Relaxed structures from a DFT study of these cases:
- an O vacancy with added N near the interface of amorphous Al2O3 on amorphous In3GaZn2O8
- an O vacancy near the interface of amorphous Al2O3 on amorphous In3GaZn2O8

They can include metastable forms and reference structures, such as a clean host or a free molecule. Learned potentials proposed many of the starting structures, and made any amorphous part.

A periodic cell (Al52Ga10In30NO157Zn20, charge +4, net moment 1 μB), relaxed in r2SCAN:
270
Lattice="11 0 0 0 11 0 0 0 26.1985" pbc="T T T"
O 0.376 10.107 0.213
O 7.57 9.43 0.259
In 8.348 3.52 0.383
In 2.586 3.752 0.575
Zn 6.898 0.17 0.728
Zn 3.587 0.374 0.707
O 5.606 7.129 0.68
O 6.024 3.208 1.105
Ga 5.772 5.244 1.054
In 3.515 7.464 1.137
In 9.424 9.137 1.116
O 9.233 5.21 1.165
O 1.355 7.756 1.201
In 0.139 6.027 1.383
O 3.884 5.207 1.457
Zn 0.075 2.531 1.601
O 3.312 9.711 1.678
O 3.323 2.038 1.837
O 9.218 2.317 1.851
Zn 1.403 9.83 1.922
O 1.113 4.057 2.259
O 5.871 0.016 2.408
O 0.899 0.926 2.533
O 9.438 7.555 2.543
In 5.475 2.027 2.63
O 8.909 10.535 2.603
O 6.489 5.512 2.832
Zn 8.443 5.798 2.85
O 4.09 7.409 3.195
Zn 4.051 4.761 3.345
Ga 10.411 0.208 3.403
Ga 2.428 1.698 3.463
In 4.247 9.594 3.548
O 0.734 6.561 3.618
O 0.379 9.558 3.647
Zn 8.885 2.691 3.703
O 7.167 1.917 4.007
Ga 10.472 7.879 4
O 4.509 3.067 4.074
O 9.543 4.476 4.147
In 7.271 10.721 4.142
In 0.721 4.52 4.309
In 6.015 6.991 4.34
Zn 2.528 7.053 4.339
O 3.23 0.278 4.374
O 6.032 9.058 4.391
O 9.973 1.291 4.798
O 2.881 5.214 4.777
O 1.63 2.624 4.859
O 8.056 6.867 5.028
O 2.945 8.681 5.328
Zn 1.235 9.477 5.446
In 5.894 2.576 5.616
O 8.561 9.931 5.63
O 10.668 8.118 5.831
O 6.082 0.492 5.965
In 8.715 5.086 5.957
Zn 4.06 0.413 6.113
O 6.795 4.311 6.101
O 5.142 6.773 6.261
Zn 1.398 1.571 6.43
O 0.71 4.956 6.414
In 9.621 0.338 6.622
O 4.001 2.357 6.629
In 2.695 4.175 6.574
In 8.547 8.15 6.7
O 0.722 10.762 6.889
O 10.182 2.566 7.131
N 9.118 3.191 7.127
Zn 0.346 6.685 7.055
In 3.966 8.195 7.166
Zn 5.754 5.33 7.358
O 9.347 6.335 7.568
O 4.213 10.253 7.651
O 1.776 2.689 7.929
O 1.744 7.868 7.86
In 6.423 10.768 7.934
O 7.079 8.735 8.046
O 4.031 4.694 8.193
O 8.425 0.631 8.278
Ga 0.865 9.492 8.324
O 5.939 1.754 8.73
In 3.897 2.52 8.739
O 10.113 9.19 8.835
In 7.712 2.805 8.949
O 6.803 4.804 8.981
Zn 8.618 5.603 9.257
O 4.39 8.004 9.275
In 0.356 3.115 9.426
O 9.427 3.851 9.755
Zn 2.265 7.493 9.824
O 10.936 1.129 9.892
O 1.811 9.642 9.883
In 3.952 10.054 9.879
O 3.344 1.03 10.044
In 6.568 8.229 10.041
O 6.091 10.332 10.129
In 9.229 0.034 10.173
In 4.814 5.176 10.16
O 8.499 7.198 10.388
Ga 10.153 8.049 10.369
O 1.973 3.772 10.46
O 0.51 6.865 10.575
Zn 1.541 0.448 10.656
O 4.691 3.189 10.712
Zn 5.902 1.44 10.833
O 7.942 1.638 10.839
O 3.2 6.335 11.083
O 6.018 6.493 11.197
O 9.838 9.52 11.525
Ga 3.111 2.748 11.673
In 1.456 5.321 11.895
O 3.733 9.542 12.012
In 9.041 2.906 12.087
Zn 7.883 6.412 12.149
O 2.042 1.347 12.274
In 4.505 7.49 12.326
O 10.812 3.917 12.369
O 7.88 4.572 12.6
O 6.28 8.649 12.569
O 5.238 1.266 12.66
O 2.959 4.112 12.889
Zn 5.449 10.377 12.851
O 10.003 1.315 13.234
Ga 9.915 8.989 13.308
O 8.693 7.586 13.486
Ga 0.815 1.445 13.596
In 2.435 9.456 13.634
O 0.613 8.374 13.698
O 0.852 5.671 13.964
O 3.396 7.524 14.004
Al 10.919 4.219 14.104
Ga 5.886 2.076 14.155
O 7.738 2.418 14.286
O 5.686 3.911 14.284
Al 7.5 4.261 14.3
Zn 3.864 4.531 14.423
O 1.302 10.956 14.544
In 7.125 8.524 14.554
O 0.892 2.892 14.716
O 6.324 10.46 14.65
O 9.4 9.94 14.818
Al 0.733 7.092 14.924
O 9.406 4.511 14.98
In 9.132 1.075 15.199
O 7.27 5.745 15.355
O 3.057 9.406 15.695
O 10.201 7.267 15.844
O 5.262 1.607 15.883
O 4.05 5.804 15.932
Al 8.966 5.987 15.94
Al 3.635 7.664 15.851
O 5.62 7.721 15.924
O 1.905 6.891 16.192
Al 1.813 10.544 16.239
Al 6.123 0.086 16.266
O 2.997 3.552 16.259
Al 9.761 8.974 16.304
Al 5.769 5.898 16.405
Al 1.211 2.657 16.478
O 8.076 8.496 16.61
O 10.367 2.076 16.668
Al 2.368 5.212 16.687
O 7.804 0.435 16.759
O 2.059 1.162 16.84
Al 4.551 2.907 16.91
O 0.284 9.742 16.919
O 0.628 4.328 17.048
O 5.74 4.217 17.216
Al 9.768 3.59 17.404
O 5.493 9.886 17.393
O 8.896 5.184 17.519
Al 6.541 8.322 17.48
O 8.035 2.909 17.823
O 3.844 7.8 17.835
O 6.623 6.453 17.969
Al 7.267 4.488 18.106
O 2.582 10.29 18.214
Al 7.911 1.248 18.325
Al 4.086 9.446 18.343
O 4.212 2.061 18.4
O 2.526 5.331 18.44
Al 0.827 9.649 18.648
Al 2.56 1.169 18.661
O 1.407 2.569 18.78
Al 2.704 6.999 18.901
Al 1.096 4.368 19.056
O 1.302 8.014 19.137
O 6.471 0.642 19.171
O 10.187 3.514 19.203
O 6.833 8.6 19.244
O 10.129 9.106 19.241
O 9.312 0.9 19.358
Al 10.874 1.858 19.531
O 0.046 5.751 19.547
O 0.756 0.204 19.573
Al 7.213 6.87 19.683
Al 10.647 7.458 19.818
Al 5.072 1.609 19.911
O 7.501 4.788 19.867
Al 9.409 5.042 20.001
O 8.933 6.84 20.065
O 4.531 9.421 20.145
Al 6.385 10.051 20.284
Al 9.471 10.368 20.253
O 3.359 0.95 20.362
O 3.448 6.835 20.487
O 1.858 4.276 20.839
O 5.89 2.912 20.917
O 5.938 6.457 20.875
O 7.971 10.233 21.092
O 0.413 1.914 21.279
Al 6.121 4.708 21.288
Al 4.811 7.819 21.287
Al 0.933 0.201 21.446
O 5.566 0.435 21.394
Al 3.817 10.587 21.45
Al 2.943 5.501 21.494
O 0.156 7.483 21.613
O 2.118 9.877 21.563
O 9.752 4.636 21.708
O 10.428 10.345 21.726
O 6.129 8.833 21.996
Al 1.403 3.086 22.054
Al 6.443 1.778 22.232
O 4.327 4.63 22.18
Al 1.762 8.277 22.433
Al 0.046 5.681 22.552
O 1.767 6.372 22.563
O 3.608 8.197 22.627
O 8.132 2.18 22.713
Al 7.566 9.53 22.656
O 7.154 4.814 22.812
O 2.785 2.403 22.971
Al 8.707 3.913 22.95
O 0.711 4.08 23.298
O 3.969 10.9 23.291
O 0.982 0.424 23.427
Al 10.467 10.007 23.441
Al 4.132 3.438 23.489
O 9.004 8.885 23.47
O 5.59 2.424 23.658
O 7.044 10.983 23.66
Al 2.63 0.86 23.852
O 10.018 6.008 23.895
O 0.76 8.812 23.883
Al 8.356 1.218 24.235
Al 6.57 5.732 24.237
O 5.003 6.376 24.157
Al 4.141 7.844 24.251
Al 5.38 10.738 24.351
Al 9.267 7.414 24.481
O 9.805 0.283 24.582
O 9.317 3.522 24.594
O 7.561 7.097 24.837
Al 0.041 3.942 24.912
O 5.346 9.052 24.869
O 4.03 3.425 25.27
Al 0.495 0.664 25.357
O 2.796 7.978 25.365
O 2.315 0.705 25.532
Al 5.716 2.621 25.549
O 6.636 4.58 25.573
O 7.482 1.767 25.676
Al 1.022 8.421 25.663
O 5.194 0.768 25.8
O 0.381 2.396 25.834
Al 6.544 8.164 25.841
O 1.043 4.986 25.936
O 10.254 7.807 25.891

A periodic cell (Al52Ga10In30NO157Zn20, charge +4, net moment 1 μB), relaxed in r2SCAN:
270
Lattice="11 0 0 0 11 0 0 0 26.1985" pbc="T T T"
O 0.376 10.197 0.18
In 8.38 3.558 0.311
O 7.54 9.481 0.304
In 2.592 3.822 0.526
Zn 3.585 0.532 0.713
O 5.652 7.152 0.673
Zn 6.871 0.245 0.776
Ga 5.777 5.257 1.024
O 9.287 5.266 1.067
In 3.561 7.539 1.056
In 9.413 9.225 1.109
O 6.023 3.218 1.172
In 0.17 6.136 1.194
O 1.402 7.87 1.156
Zn 0.04 2.554 1.498
O 3.899 5.253 1.474
O 3.334 9.834 1.624
O 9.186 2.351 1.814
Zn 1.415 9.867 1.872
O 3.397 2.159 1.975
O 1.074 4.096 2.094
O 5.923 0.209 2.504
O 0.883 0.949 2.495
O 9.275 7.665 2.607
O 8.945 10.626 2.643
In 5.45 2.222 2.841
O 6.543 5.541 2.783
Zn 8.498 5.786 2.755
O 4.108 7.508 3.112
Ga 2.363 1.611 3.436
Zn 4.109 4.995 3.386
O 0.752 6.659 3.426
In 4.383 9.705 3.405
Ga 10.443 0.253 3.469
Zn 8.902 2.712 3.646
O 0.398 9.604 3.646
Ga 10.491 7.928 3.912
O 9.494 4.511 4.033
In 0.73 4.641 4.059
O 7.226 1.969 4.182
In 6.146 7.055 4.208
Zn 2.539 7.185 4.225
In 7.368 10.74 4.194
O 3.455 0.391 4.305
O 6.144 9.081 4.257
O 4.827 3.504 4.428
O 1.702 2.759 4.715
O 2.716 5.305 4.728
O 10.121 1.432 4.845
O 7.973 6.675 5.269
O 2.854 8.801 5.274
Zn 1.116 9.513 5.506
O 8.773 9.97 5.614
O 4.843 6.778 5.82
O 10.691 7.941 5.756
In 6.079 2.424 5.857
O 6.156 0.316 6.049
In 9.102 5.048 6.016
Zn 4.048 0.199 6.134
In 3.032 3.792 6.123
Zn 0.391 2.612 6.196
O 0.256 4.785 6.153
O 4.185 2.093 6.636
In 8.679 8.123 6.68
In 9.694 0.418 6.751
O 7.474 3.774 6.886
Zn 0.428 6.537 7.013
In 3.764 8.124 7.042
O 0.649 10.611 6.991
Zn 5.326 5.777 7.283
O 9.897 2.425 7.463
O 1.801 2.764 7.623
N 6.91 4.788 7.747
O 9.524 6.288 7.707
O 4.179 10.065 7.747
O 1.676 7.763 7.901
O 7.071 8.562 7.857
O 4.012 4.493 7.981
In 6.42 10.595 8.029
O 8.404 0.323 8.423
Ga 0.778 9.459 8.388
In 3.918 2.424 8.668
O 4.653 7.094 8.709
O 6.056 1.682 8.815
In 8.148 2.465 8.838
O 7.126 4.506 8.975
O 10.066 9.077 8.963
In 0.414 2.892 9.178
Zn 9.359 5.53 9.509
In 6.475 7.803 9.714
O 10.974 0.947 9.862
O 9.588 3.695 9.913
Zn 1.829 7.455 9.88
O 1.828 9.509 9.925
O 3.225 1.021 9.981
In 4.243 5.263 10.016
In 3.921 10.087 9.968
O 5.979 9.845 10.059
In 9.253 10.938 10.337
O 1.889 3.787 10.38
O 8.364 7.02 10.401
O 0.141 6.608 10.528
Ga 9.934 7.997 10.476
O 4.582 3.261 10.6
Zn 1.514 0.357 10.757
O 8.013 1.591 10.88
Zn 5.988 1.806 10.859
O 5.768 6.303 11.084
O 2.906 6.499 11.092
Ga 3.016 2.782 11.596
O 9.799 9.425 11.653
In 1.314 5.246 11.962
O 3.789 9.476 12.023
In 9.071 2.897 12.139
Zn 7.684 6.424 12.216
O 2.059 1.352 12.291
In 4.488 7.374 12.372
O 10.825 3.856 12.529
O 5.409 1.156 12.569
O 7.868 4.561 12.626
O 6.292 8.386 12.697
O 3.002 4.18 12.79
Zn 5.602 10.239 12.772
O 10.028 1.234 13.24
Ga 9.924 8.888 13.437
Ga 0.831 1.39 13.642
O 8.709 7.488 13.551
O 0.642 8.289 13.707
In 2.475 9.386 13.668
O 3.377 7.463 14.027
Ga 5.919 1.969 14.139
O 0.879 5.603 14.063
O 7.767 2.367 14.278
O 5.668 3.803 14.255
Al 7.477 4.207 14.318
Al 10.937 4.16 14.268
Zn 3.839 4.411 14.438
O 1.341 10.886 14.546
In 7.134 8.433 14.637
O 6.362 10.406 14.627
O 0.934 2.811 14.772
O 9.419 9.883 14.903
Al 0.745 7.049 14.987
O 9.383 4.451 15.052
In 9.149 1.026 15.232
O 7.24 5.691 15.366
O 3.095 9.359 15.709
O 5.263 1.537 15.865
O 4.043 5.745 15.918
O 10.203 7.226 15.882
Al 3.645 7.611 15.892
Al 8.939 5.96 15.972
O 5.607 7.663 15.961
O 1.924 6.875 16.24
Al 6.131 0.021 16.258
O 3.015 3.504 16.26
Al 1.844 10.485 16.271
Al 5.748 5.837 16.438
Al 9.767 8.919 16.402
Al 1.224 2.612 16.561
O 10.367 2.042 16.699
Al 2.363 5.171 16.693
O 8.072 8.412 16.656
O 7.801 0.388 16.772
O 2.069 1.106 16.851
Al 4.553 2.832 16.924
O 0.311 9.689 16.936
O 0.622 4.319 16.98
O 5.735 4.151 17.225
Al 9.757 3.575 17.407
O 5.499 9.836 17.389
O 8.87 5.156 17.545
Al 6.519 8.26 17.518
O 8.03 2.869 17.828
O 3.86 7.75 17.862
O 6.595 6.397 17.993
Al 7.255 4.439 18.138
O 2.597 10.236 18.208
Al 7.9 1.211 18.342
O 4.202 1.985 18.411
O 2.532 5.297 18.436
Al 4.098 9.402 18.36
Al 2.535 1.108 18.69
O 1.41 2.575 18.717
Al 0.842 9.612 18.673
Al 2.701 6.959 18.933
Al 1.11 4.375 19.102
O 6.466 0.6 19.193
O 10.192 3.503 19.204
O 1.32 7.995 19.172
O 6.818 8.562 19.262
O 10.142 9.102 19.254
O 9.32 0.876 19.355
O 0.8 0.219 19.529
Al 10.874 1.85 19.508
O 0.045 5.748 19.515
Al 7.213 6.833 19.7
Al 5.047 1.55 19.939
O 7.495 4.743 19.89
Al 10.659 7.452 19.922
Al 9.421 5.057 19.997
O 8.921 6.829 20.033
O 4.533 9.392 20.149
Al 6.379 10.014 20.312
Al 9.463 10.353 20.264
O 3.337 0.894 20.397
O 3.453 6.802 20.513
O 1.901 4.291 20.841
O 5.868 2.869 20.923
O 5.938 6.428 20.879
O 7.97 10.22 21.104
O 0.454 1.922 21.24
Al 6.105 4.678 21.292
Al 4.823 7.797 21.27
Al 0.956 0.21 21.42
O 5.546 0.389 21.422
Al 3.783 10.497 21.499
Al 2.96 5.512 21.593
O 0.128 7.474 21.641
O 2.071 9.847 21.56
O 9.746 4.723 21.724
O 10.419 10.426 21.725
Al 1.418 3.1 22.041
O 6.16 8.797 21.988
Al 6.429 1.745 22.234
O 4.377 4.62 22.204
Al 1.703 8.171 22.381
Al 0.149 5.798 22.52
O 3.638 8.294 22.571
O 8.125 2.169 22.685
O 1.926 6.338 22.744
Al 7.575 9.514 22.668
O 7.146 4.803 22.81
Al 8.7 3.899 22.88
O 2.801 2.428 22.972
O 0.692 4.084 23.237
O 3.946 10.91 23.342
Al 10.479 10.026 23.422
O 0.992 0.451 23.453
Al 4.156 3.434 23.495
O 9.017 8.891 23.5
O 5.596 2.396 23.68
O 7.042 10.987 23.659
Al 2.631 0.909 23.874
O 0.752 8.827 23.876
O 10.219 6.003 24.02
Al 8.335 1.223 24.215
Al 6.59 5.741 24.224
O 5.044 6.44 24.161
Al 4.156 7.899 24.186
Al 5.382 10.768 24.366
O 9.268 3.615 24.545
Al 9.345 7.408 24.481
O 9.792 0.314 24.559
Al 10.981 4.174 24.814
O 7.628 7.079 24.846
O 5.389 9.073 24.849
Al 0.459 0.784 25.302
O 4.062 3.45 25.287
O 2.84 8.088 25.335
O 2.291 0.9 25.57
Al 5.734 2.637 25.579
O 6.615 4.579 25.576
Al 1.058 8.524 25.622
O 7.486 1.796 25.67
O 5.204 0.791 25.829
O 0.29 2.523 25.765
O 1.131 5.086 25.844
Al 6.584 8.179 25.81
O 10.274 7.851 25.94

A periodic cell (Al52Ga10In30NO157Zn20, charge +4, net moment 1 μB), relaxed in r2SCAN:
270
Lattice="11 0 0 0 11 0 0 0 26.1985" pbc="T T T"
O 0.372 10.233 0.195
In 8.394 3.568 0.309
O 7.558 9.496 0.319
In 2.608 3.823 0.528
Zn 3.58 0.548 0.706
O 5.656 7.178 0.674
Zn 6.862 0.25 0.775
Ga 5.784 5.278 1.029
O 9.333 5.287 1.014
In 3.572 7.585 1.048
O 1.414 7.9 1.149
O 6.037 3.237 1.165
In 0.222 6.138 1.173
In 9.416 9.243 1.164
Zn 0.056 2.538 1.519
O 3.905 5.273 1.478
O 3.344 9.853 1.627
O 9.195 2.392 1.838
Zn 1.425 9.919 1.885
O 3.405 2.16 1.965
O 1.089 4.103 2.085
O 5.952 0.197 2.513
O 0.902 0.968 2.555
Zn 8.537 5.79 2.691
O 9.244 7.687 2.671
O 8.984 10.631 2.741
In 5.491 2.206 2.824
O 6.596 5.578 2.767
O 4.135 7.546 3.107
Zn 4.048 4.924 3.373
O 0.761 6.648 3.378
In 4.42 9.737 3.406
Ga 2.413 1.641 3.473
Ga 10.483 0.269 3.566
Zn 8.912 2.731 3.68
O 0.433 9.605 3.668
Ga 10.53 7.929 3.916
O 9.47 4.567 4.035
In 0.745 4.638 4.055
O 7.238 1.976 4.189
In 6.109 7.076 4.155
Zn 2.538 7.201 4.187
O 3.473 0.382 4.33
O 6.168 9.102 4.297
In 7.416 10.753 4.304
O 4.811 3.468 4.358
O 1.748 2.799 4.729
O 2.727 5.343 4.74
O 10.14 1.452 4.936
O 2.89 8.745 5.29
O 7.873 6.75 5.539
Zn 1.191 9.528 5.512
O 10.757 7.89 5.747
In 6.056 2.477 5.846
O 8.809 10.012 5.788
O 4.973 6.702 5.924
In 9.097 5.041 6.039
O 6.255 0.379 6.126
O 0.254 4.736 6.125
Zn 4.113 0.202 6.156
Zn 0.38 2.587 6.189
In 3.038 3.882 6.206
O 4.164 2.117 6.62
O 7.187 4.111 6.661
In 8.928 8.207 6.892
In 9.716 0.443 6.969
Zn 0.487 6.45 7.005
Zn 6.494 6.641 7.02
O 0.678 10.591 7.005
In 3.799 7.992 7.056
O 9.755 2.515 7.494
O 1.719 2.752 7.639
O 4.304 9.985 7.635
O 9.595 6.206 7.736
O 1.716 7.659 7.871
O 7.066 8.373 7.913
O 3.952 4.48 8.02
N 7.085 4.164 8.065
In 6.477 10.578 8.1
Ga 0.816 9.346 8.327
O 6.813 5.35 8.489
O 8.462 0.256 8.68
In 3.88 2.397 8.668
O 10.091 8.847 8.723
O 6.027 1.629 8.86
In 8.074 2.384 8.968
O 4.378 7.579 9.081
In 0.315 2.926 9.18
Zn 9.421 5.575 9.567
O 3.364 0.788 9.823
O 10.973 0.944 9.82
In 3.929 9.778 9.82
In 4.292 5.327 9.853
Zn 1.87 7.36 9.872
In 6.474 7.86 9.913
O 1.759 9.421 9.907
O 9.475 3.729 10.004
O 6.031 9.898 10.134
Ga 9.939 8.049 10.394
Zn 1.63 0.371 10.548
O 1.695 3.769 10.475
O 0.109 6.614 10.537
O 8.377 7.053 10.461
O 4.468 3.252 10.595
In 9.355 0.255 10.891
Zn 5.8 1.686 10.854
O 7.873 1.73 11.03
O 5.753 6.215 11.066
O 2.867 6.355 11.122
Ga 2.938 2.87 11.617
O 9.835 9.4 11.64
In 1.224 5.243 12.049
O 3.795 9.365 11.97
O 2.07 1.331 12.166
In 9 3.088 12.174
Zn 7.684 6.488 12.272
In 4.431 7.247 12.348
O 5.377 1.096 12.616
O 6.281 8.272 12.651
Zn 5.564 10.166 12.693
O 10.722 3.936 12.757
O 7.814 4.672 12.775
O 10.002 1.116 12.917
O 2.917 4.157 12.888
Ga 9.945 8.872 13.437
Ga 0.796 1.331 13.47
O 8.712 7.515 13.623
In 2.489 9.352 13.608
O 0.646 8.258 13.718
O 3.386 7.445 14.037
Ga 5.946 1.931 14.133
O 0.915 5.594 14.164
O 7.819 2.355 14.272
O 5.69 3.755 14.344
Al 7.475 4.21 14.439
O 1.317 10.855 14.444
Al 10.975 4.166 14.545
Zn 3.865 4.377 14.452
In 7.075 8.394 14.623
O 6.343 10.357 14.599
O 0.836 2.628 14.723
O 9.444 9.914 14.893
Al 0.744 7.064 15.032
In 9.17 1.011 15.223
O 9.324 4.41 15.265
O 7.211 5.703 15.452
O 3.084 9.365 15.674
O 5.285 1.514 15.868
O 4.014 5.732 15.922
O 10.209 7.238 15.928
Al 3.628 7.615 15.889
O 5.58 7.657 15.975
Al 8.883 6.045 16.084
O 3.001 3.47 16.23
Al 1.812 10.478 16.18
Al 6.128 10.989 16.234
O 1.924 6.912 16.282
Al 9.754 8.935 16.399
Al 1.226 2.566 16.509
Al 5.698 5.839 16.484
O 0.576 4.318 16.598
Al 2.32 5.157 16.625
O 8.07 8.352 16.642
O 10.341 2.015 16.72
O 7.799 0.365 16.754
O 2.062 1.067 16.818
Al 4.546 2.815 16.906
O 0.307 9.701 16.906
Al 9.703 3.617 17.281
O 5.693 4.156 17.271
O 5.496 9.825 17.386
Al 6.508 8.257 17.522
O 8.861 5.214 17.655
O 8.004 2.896 17.771
O 3.854 7.74 17.862
O 6.56 6.406 18.024
Al 7.224 4.451 18.166
O 2.599 10.23 18.216
Al 7.883 1.232 18.305
O 4.18 1.973 18.392
O 2.43 5.275 18.38
Al 4.089 9.394 18.355
O 1.401 2.618 18.612
Al 0.848 9.626 18.641
Al 2.521 1.098 18.656
Al 2.66 6.942 18.892
O 10.218 3.542 19.109
O 6.457 0.627 19.177
Al 1.123 4.362 19.216
O 1.3 8.003 19.154
O 10.137 9.132 19.23
O 9.299 0.906 19.328
O 6.82 8.581 19.26
Al 10.856 1.87 19.419
O 0.797 0.254 19.471
O 0.069 5.758 19.562
Al 7.206 6.856 19.714
Al 5.027 1.567 19.927
O 7.48 4.744 19.91
Al 9.411 5.075 19.936
Al 10.652 7.478 19.92
O 8.919 6.849 20.009
O 4.526 9.402 20.142
Al 9.449 10.382 20.241
Al 6.37 10.035 20.302
O 3.307 0.917 20.392
O 3.442 6.786 20.471
O 5.843 2.885 20.92
O 1.948 4.266 20.855
O 5.932 6.446 20.888
O 7.962 10.243 21.093
O 0.462 1.96 21.165
Al 6.099 4.694 21.3
Al 4.806 7.811 21.25
Al 0.96 0.244 21.369
O 5.53 0.406 21.402
O 2.059 9.865 21.541
Al 3.771 10.517 21.482
Al 2.965 5.53 21.599
O 0.1 7.518 21.643
O 9.732 4.739 21.684
O 10.42 10.466 21.691
O 6.147 8.819 21.979
Al 1.411 3.092 22.054
Al 6.423 1.756 22.222
O 4.379 4.646 22.221
Al 1.683 8.193 22.375
Al 0.114 5.821 22.5
O 3.62 8.285 22.555
O 8.119 2.191 22.663
O 1.892 6.35 22.713
Al 7.567 9.534 22.658
O 7.144 4.824 22.813
Al 8.699 3.921 22.86
O 2.802 2.446 22.981
O 0.661 4.091 23.218
O 3.942 10.915 23.329
O 0.985 0.496 23.418
Al 10.476 10.059 23.391
Al 4.161 3.448 23.499
O 9.017 8.918 23.484
O 7.038 0.016 23.639
O 5.597 2.404 23.676
Al 2.626 0.916 23.86
O 0.748 8.868 23.874
O 10.204 6.028 24.01
Al 8.339 1.255 24.201
Al 6.594 5.767 24.227
O 5.048 6.47 24.169
Al 4.16 7.928 24.177
Al 5.382 10.794 24.355
O 9.793 0.338 24.537
O 9.266 3.617 24.527
Al 9.348 7.444 24.487
Al 10.979 4.177 24.81
O 7.631 7.11 24.843
O 5.399 9.101 24.843
Al 0.451 0.803 25.293
O 4.077 3.466 25.288
O 2.841 8.129 25.323
O 2.285 0.905 25.554
Al 5.744 2.653 25.579
O 6.628 4.607 25.58
Al 1.054 8.569 25.626
O 7.492 1.81 25.666
O 5.205 0.808 25.825
O 0.276 2.533 25.774
O 1.157 5.082 25.818
Al 6.592 8.204 25.811
O 10.274 7.889 25.951
